Relaxed point defects in AgCuHgGeTe4 (I-4)

Each is one defect in a periodic cell, named by the atoms that it adds and removes. Nearby atoms may have rearranged, and its site needn't be the most stable one. Unless it was free, the lattice is the bulk crystal's, which may come from another functional.

One interstitial Pd atom (Ag6Cu6Ge6Hg6PdTe24, charge +2), relaxed in r2SCAN:
49
Lattice="-9.488 3.1627 -6.0769 -3.1627 9.488 6.0769 3.1627 9.488 -6.0769" pbc="T T T"
Hg -6.411 9.381 -9.162
Ge -3.157 12.619 -9.118
Te -4.752 11.194 -7.574
Te -7.834 14.058 -7.559
Te -7.934 7.729 -7.384
Ag -3.14 9.49 -6.104
Cu -6.295 12.626 -6.123
Ag -9.389 15.764 -6.144
Ag -9.485 22.111 -6.064
Cu -6.31 6.335 -6.017
Ag -9.487 9.529 -5.988
Te -7.702 4.692 -4.659
Te 1.373 7.919 -4.654
Te -1.387 11.052 -4.671
Te -4.918 14.263 -4.706
Te -7.691 17.369 -4.653
Te -4.909 7.964 -4.644
Te -7.672 11.069 -4.647
Hg -9.439 6.361 -3.11
Hg -3.259 12.57 -3.141
Ge -6.321 9.489 -3.028
Ge 0.015 9.517 -3.048
Hg -9.367 12.651 -2.992
Ge -6.276 15.807 -3.045
Hg -3.22 6.467 -2.92
Te -11.061 10.918 -1.452
Te -1.633 14.346 -1.5
Te -4.702 17.233 -1.453
Te -1.586 1.737 -1.413
Te -4.76 4.568 -1.44
Te -7.893 8.095 -1.449
Te -1.52 8.129 -1.406
Te -4.775 10.902 -1.417
Te -7.879 14.474 -1.424
Cu -3.183 3.17 -0.032
Ag -6.291 6.362 -0.005
Cu -9.511 9.495 -0.033
Cu -3.174 9.518 -0.035
Ag -6.367 12.644 -0.012
Cu -3.213 15.784 -0.006
Pd -2.116 13.68 1.149
Te -1.775 4.755 1.409
Te -4.524 7.902 1.412
Te -8.098 11.062 1.414
Te -1.744 11.011 1.46
Te -4.712 14.228 1.493
Ge -3.14 6.327 3.038
Hg -6.297 9.489 2.978
Ge -3.152 12.655 3.141

One interstitial Pd atom (Ag6Cu6Ge6Hg6PdTe24, charge +4), relaxed in r2SCAN:
49
Lattice="-9.488 3.1627 -6.0769 -3.1627 9.488 6.0769 3.1627 9.488 -6.0769" pbc="T T T"
Hg -6.343 15.786 -9.126
Hg -6.231 9.668 -8.893
Te -7.861 7.762 -7.51
Te -7.863 14.004 -7.482
Te -4.631 11.312 -7.414
Cu -6.305 6.35 -6.064
Ag -9.467 9.459 -6.045
Ag -3.083 9.468 -5.983
Cu -6.306 12.662 -5.988
Te 1.408 7.996 -4.803
Te -7.795 17.458 -4.785
Te -7.699 4.754 -4.644
Te -4.901 7.927 -4.629
Te -7.697 11.015 -4.633
Te -1.308 11.059 -4.623
Te -4.908 14.304 -4.626
Hg -3.342 12.416 -3.194
Ge -6.288 3.192 -3.055
Hg -9.402 12.682 -3.078
Hg -3.128 6.351 -3.048
Ge -6.33 9.445 -3.014
Ge -0.009 9.433 -2.971
Ge -6.388 15.833 -3.024
Te -1.547 1.818 -1.479
Te -11.042 10.967 -1.452
Te -1.579 14.39 -1.546
Te -4.746 17.272 -1.481
Te -4.712 4.578 -1.447
Te -7.914 8.046 -1.435
Te -1.571 8.05 -1.383
Te -4.788 10.855 -1.379
Te -7.899 14.405 -1.405
Cu -9.497 9.523 -0.089
Ag -12.594 12.741 -0.06
Cu -3.22 15.81 -0.094
Cu -3.157 3.175 -0.034
Ag -6.306 6.304 -0.047
Cu -3.203 9.446 0.01
Ag -0.025 12.519 -0.05
Ag -6.355 12.62 0.036
Pd -0.996 14.903 0.995
Te -1.749 4.742 1.432
Te -4.57 7.84 1.434
Te -8.117 11.044 1.426
Te -1.783 11.034 1.433
Te -4.577 14.213 1.398
Ge -3.08 6.351 3.034
Hg -6.24 9.544 2.988
Ge -3.112 12.698 3.006

One interstitial Pd atom (Ag6Cu6Ge6Hg6PdTe24), loosely relaxed in r2SCAN:
49
Lattice="-9.488 3.1627 -6.0769 -3.1627 9.488 6.0769 3.1627 9.488 -6.0769" pbc="T T T"
Hg -6.168 9.478 -9.002
Te -4.709 11.302 -7.488
Te -7.944 14.083 -7.51
Te -7.864 7.662 -7.31
Ag -9.482 9.502 -6.061
Ag -3.14 9.509 -6.07
Cu -6.358 12.689 -6.098
Ag -3.157 15.826 -6.055
Cu -6.177 6.243 -6.016
Te 1.336 7.988 -4.689
Te -4.931 14.255 -4.653
Te -7.705 17.349 -4.665
Te -7.702 4.736 -4.628
Te -4.91 7.958 -4.634
Te -7.717 11.074 -4.644
Te -1.405 11.09 -4.649
Pd 0.772 5.492 -3.563
Ge -6.298 3.173 -3.053
Hg -3.152 6.345 -3.057
Ge -6.326 9.503 -3.058
Ge -0.026 9.517 -3.051
Hg -9.52 12.641 -3.056
Ge -6.299 15.83 -3.057
Hg -9.499 6.356 -3.037
Hg -3.154 12.694 -3.048
Ge -0.019 15.809 -3.049
Te -4.718 10.864 -1.471
Te -7.869 14.397 -1.491
Te -1.541 1.819 -1.433
Te -4.766 4.589 -1.438
Te -7.871 8.095 -1.449
Te -1.554 8.082 -1.441
Te -11.096 10.876 -1.438
Te -1.574 14.429 -1.428
Te -4.755 17.231 -1.436
Ag -6.431 12.499 -0.138
Cu -3.188 3.18 -0.037
Cu -3.182 9.448 -0.024
Cu -9.512 9.462 -0.046
Ag -12.599 12.687 -0.029
Ag -0.039 12.653 0.038
Cu -3.216 15.783 -0.005
Te -4.726 14.171 1.326
Te -1.794 4.77 1.421
Te -8.131 11.039 1.439
Te -1.802 11.054 1.419
Te -4.576 7.897 1.452
Ge -3.125 12.689 3.008
Hg -6.3 9.534 3.101

One interstitial Pd atom (Ag6Cu6Ge6Hg6PdTe24, charge +1, atomic moments summing to 0.8 μB), loosely relaxed in r2SCAN:
49
Lattice="-9.488 3.1627 -6.0769 -3.1627 9.488 6.0769 3.1627 9.488 -6.0769" pbc="T T T"
Hg -6.164 9.442 -9.026
Te -4.721 11.292 -7.504
Te -7.94 14.089 -7.5
Te -7.838 7.692 -7.322
Ag -3.154 9.519 -6.065
Cu -6.353 12.683 -6.1
Cu -6.355 18.965 -6.101
Cu -6.183 6.241 -6.005
Ag -9.483 9.506 -6.036
Te 1.355 7.98 -4.654
Te -1.391 11.077 -4.657
Te -4.916 14.247 -4.665
Te -7.692 17.337 -4.662
Te -7.709 4.728 -4.634
Te -4.911 7.964 -4.632
Te -7.704 11.072 -4.646
Pd 0.707 5.466 -3.586
Hg -3.16 6.341 -3.071
Hg -9.52 12.616 -3.067
Hg -3.152 12.681 -3.064
Ge -6.296 3.175 -3.041
Hg -9.495 6.349 -3.039
Ge -6.324 9.502 -3.046
Ge -0.024 9.52 -3.027
Ge -6.274 15.812 -3.049
Ge -0.017 15.812 -3.04
Te -4.717 10.877 -1.468
Te -7.881 14.402 -1.498
Te -1.554 1.833 -1.437
Te -4.759 4.594 -1.433
Te -7.888 8.107 -1.447
Te -1.559 8.071 -1.444
Te -11.099 10.885 -1.426
Te -1.596 14.441 -1.429
Te -4.743 17.262 -1.434
Ag -6.448 12.502 -0.135
Cu -3.189 3.193 -0.019
Ag -6.325 6.348 0.003
Cu -3.18 9.448 -0.034
Ag -12.626 12.688 -0.024
Ag -0.046 12.673 0.03
Cu -3.234 15.817 0.014
Te -4.741 14.177 1.313
Te -1.786 4.773 1.429
Te -4.566 7.889 1.436
Te -8.125 11.044 1.448
Te -1.783 11.043 1.405
Ge -3.088 12.652 3.026
Hg -6.272 9.524 3.062

One interstitial Pd atom (Ag6Cu6Ge6Hg6PdTe24, charge +3, atomic moments summing to 0.7 μB), relaxed in r2SCAN:
49
Lattice="-9.488 3.1627 -6.0769 -3.1627 9.488 6.0769 3.1627 9.488 -6.0769" pbc="T T T"
Hg -6.339 15.8 -9.129
Hg -6.223 9.643 -8.887
Te -7.872 7.752 -7.488
Te -7.865 14.006 -7.494
Te -4.639 11.306 -7.417
Cu -6.312 6.328 -6.069
Ag -9.469 9.475 -6.048
Ag -3.096 9.468 -5.986
Cu -6.304 12.667 -6.005
Te 1.408 7.997 -4.797
Te -7.775 17.423 -4.777
Te -7.701 4.744 -4.636
Te -4.914 7.919 -4.636
Te -7.695 11.026 -4.637
Te -1.317 11.054 -4.632
Te -4.921 14.306 -4.632
Hg -3.328 12.446 -3.178
Hg -9.419 12.676 -3.069
Ge -6.288 3.184 -3.049
Hg -3.137 6.34 -3.05
Ge -0.001 9.432 -2.987
Ge -6.331 9.451 -3.023
Ge -6.386 15.838 -3.025
Te -1.588 14.391 -1.563
Te -1.545 1.816 -1.474
Te -11.046 10.946 -1.45
Te -4.747 17.26 -1.464
Te -4.723 4.576 -1.438
Te -7.904 8.053 -1.437
Te -1.576 8.063 -1.398
Te -4.79 10.862 -1.387
Te -7.891 14.406 -1.409
Cu -9.492 9.509 -0.077
Ag -0.026 12.532 -0.074
Ag -12.591 12.735 -0.06
Cu -3.204 15.809 -0.083
Cu -3.159 3.173 -0.032
Ag -6.308 6.311 -0.032
Cu -3.204 9.456 0.005
Ag -6.347 12.629 0.049
Pd -0.958 14.927 0.992
Te -1.753 4.749 1.421
Te -4.567 7.854 1.431
Te -1.778 11.043 1.426
Te -8.115 11.051 1.431
Te -4.562 14.214 1.41
Ge -3.095 6.353 3.024
Hg -6.258 9.531 3.009
Ge -3.107 12.69 3.015
